Relaxed structures: PtSeS on Mo0.5W0.5Se2

In the stack, the two sheets are strained by up to about 3% to share a cell.

The stack (Mo8Pt13S13Se45W8), relaxed in r2SCAN+rVV10:
87
Lattice="13.1158 0 0 6.5579 11.3593 0 0 0 23.3051" pbc="T T F"
Se 3.281 1.892 6.992
Se 6.557 1.894 6.994
Se 9.836 1.895 6.989
Se 13.117 1.893 6.987
Se 4.918 4.733 6.993
Se 8.197 4.734 6.991
Se 11.477 4.735 6.989
Se 14.757 4.734 6.99
Se 6.557 7.571 6.993
Se 9.838 7.572 6.994
Se 13.116 7.573 6.995
Se 16.393 7.573 6.994
Se 8.198 10.41 6.988
Se 11.477 10.412 6.992
Se 14.753 10.413 6.99
Se 18.033 10.412 6.986
W 1.643 2.844 8.66
W 4.918 2.845 8.667
W 8.198 2.848 8.664
W 11.478 2.847 8.657
Mo 3.28 5.674 8.667
Mo 6.557 5.674 8.668
Mo 9.839 5.674 8.666
Mo 13.119 5.675 8.665
W 8.195 8.522 8.663
W 11.476 8.524 8.667
W 14.754 8.528 8.666
W 18.032 8.525 8.662
Mo 6.557 11.352 8.655
Mo 9.836 11.351 8.663
Mo 13.114 11.355 8.666
Mo 16.392 11.357 8.658
Se 3.278 1.886 10.336
Se 6.56 1.896 10.34
Se 9.843 1.899 10.327
Se 13.118 1.888 10.321
Se 4.918 4.731 10.345
Se 8.201 4.734 10.343
Se 11.485 4.731 10.336
Se 14.759 4.727 10.339
Se 6.552 7.574 10.338
Se 9.836 7.572 10.341
Se 13.117 7.573 10.343
Se 16.392 7.578 10.339
Se 8.19 10.407 10.333
Se 11.473 10.41 10.344
Se 14.755 10.419 10.339
Se 18.028 10.417 10.326
S 5.86 0.46 13.741
S 3.34 3.089 13.744
S 6.865 3.955 13.742
S 10.391 4.831 13.746
S 13.925 5.708 13.743
S 4.348 6.575 13.742
S 7.88 7.452 13.742
S 11.409 8.327 13.74
S 14.94 9.191 13.743
S 8.893 10.954 13.749
S 9.386 1.33 13.752
S 12.918 2.213 13.756
S 18.475 10.068 13.753
Pt 11.912 6.288 14.95
Pt 12.921 9.781 14.949
Pt 0.312 0.17 14.954
Pt 3.843 1.044 14.953
Pt 7.371 1.917 14.953
Pt 10.901 2.792 14.955
Pt 14.435 3.668 14.953
Pt 4.85 4.539 14.953
Pt 8.381 5.412 14.952
Pt 15.444 7.161 14.951
Pt 5.861 8.032 14.952
Pt 9.391 8.907 14.95
Pt 16.452 10.654 14.953
Se 11.408 0.752 16.287
Se 1.825 1.628 16.287
Se 5.355 2.501 16.289
Se 8.883 3.375 16.288
Se 12.416 4.249 16.287
Se 15.949 5.122 16.288
Se 6.363 5.994 16.289
Se 9.894 6.869 16.287
Se 13.426 7.743 16.286
Se 16.958 8.614 16.287
Se 7.373 9.489 16.287
Se 10.905 10.364 16.287
Se 14.434 11.238 16.286
